Relaxed point defects in TaWC2 (P63/mmc)

Each is one defect in a periodic cell, named by the atoms that it adds and removes. Nearby atoms may have rearranged, and its site needn't be the most stable one. Unless it was free, the lattice is the bulk crystal's, which may come from another functional.

O in place of one C atom (C47OTa24W24), relaxed in r2SCAN:
96
Lattice="0 0 10.5525 9.1738 5.2965 0 -9.1738 5.2965 0" pbc="T T T"
Ta 0 5.249 0.026
Ta -6.157 5.32 0.026
Ta -3.065 5.315 0.019
Ta 3.065 5.315 0.019
Ta 6.157 5.32 0.026
Ta -4.567 7.942 0.019
Ta -1.541 7.929 0.019
Ta 1.541 7.929 0.019
Ta 4.567 7.942 0.019
O 0 1.765 0.863
C -3.033 1.772 1.345
C 3.033 1.772 1.345
C -7.663 4.432 1.345
C -4.598 4.42 1.337
C -1.522 4.389 1.345
C 1.522 4.389 1.345
C 4.598 4.42 1.337
C 7.663 4.432 1.345
C 0 7.049 1.337
C -3.058 7.062 1.357
C 3.058 7.062 1.357
W -3.077 3.542 2.645
W 3.077 3.542 2.645
W -4.569 6.192 2.646
W -1.549 6.188 2.646
W 1.549 6.188 2.646
W 4.569 6.192 2.646
W -3.055 8.806 2.646
W 0 8.805 2.645
W 3.055 8.806 2.646
W 0 3.675 2.795
W -7.52 6.107 2.795
W 7.52 6.107 2.795
C 0 1.765 3.743
C -4.584 4.412 3.963
C -1.577 4.443 3.968
C 1.577 4.443 3.968
C 4.584 4.412 3.963
C -6.067 7.089 3.968
C -3.058 7.062 3.983
C 0 7.065 3.963
C 3.058 7.062 3.983
C 6.067 7.089 3.968
C -1.53 9.654 3.968
C 1.53 9.654 3.968
Ta 0 0.041 5.215
Ta -1.494 2.628 5.215
Ta 1.494 2.628 5.215
Ta -6.121 5.299 5.244
Ta 0 5.291 5.244
Ta 6.121 5.299 5.244
Ta -4.566 2.642 5.304
Ta 4.566 2.642 5.304
Ta -3.042 5.282 5.304
Ta 3.042 5.282 5.304
Ta -1.524 7.966 5.304
Ta 1.524 7.966 5.304
C -1.523 0.886 6.59
C 1.523 0.886 6.59
C -6.1 3.54 6.607
C -3.033 3.516 6.599
C 0 3.524 6.59
C 3.033 3.516 6.599
C 6.1 3.54 6.607
C -4.586 6.161 6.607
C -1.513 6.189 6.607
C 1.513 6.189 6.607
C 4.586 6.161 6.607
C 0 8.857 6.599
W 0 1.765 7.938
W -7.633 4.411 7.893
W -4.582 4.411 7.938
W -1.525 4.425 7.893
W 1.525 4.425 7.893
W 4.582 4.411 7.938
W 7.633 4.411 7.893
W -6.108 7.053 7.893
W -3.058 7.062 7.919
W 0 7.068 7.938
W 3.058 7.062 7.919
W 6.108 7.053 7.893
C -1.53 0.882 9.208
C 1.53 0.882 9.208
C -6.121 3.536 9.225
C 0 3.532 9.208
C 6.121 3.536 9.225
C -3.092 3.551 9.202
C 3.092 3.551 9.202
C -4.594 6.181 9.225
C -1.527 6.172 9.225
C 1.527 6.172 9.225
C 4.594 6.181 9.225
C 0 8.788 9.202
Ta -1.628 2.706 10.492
Ta 1.628 2.706 10.492
Ta 0 10.478 10.492
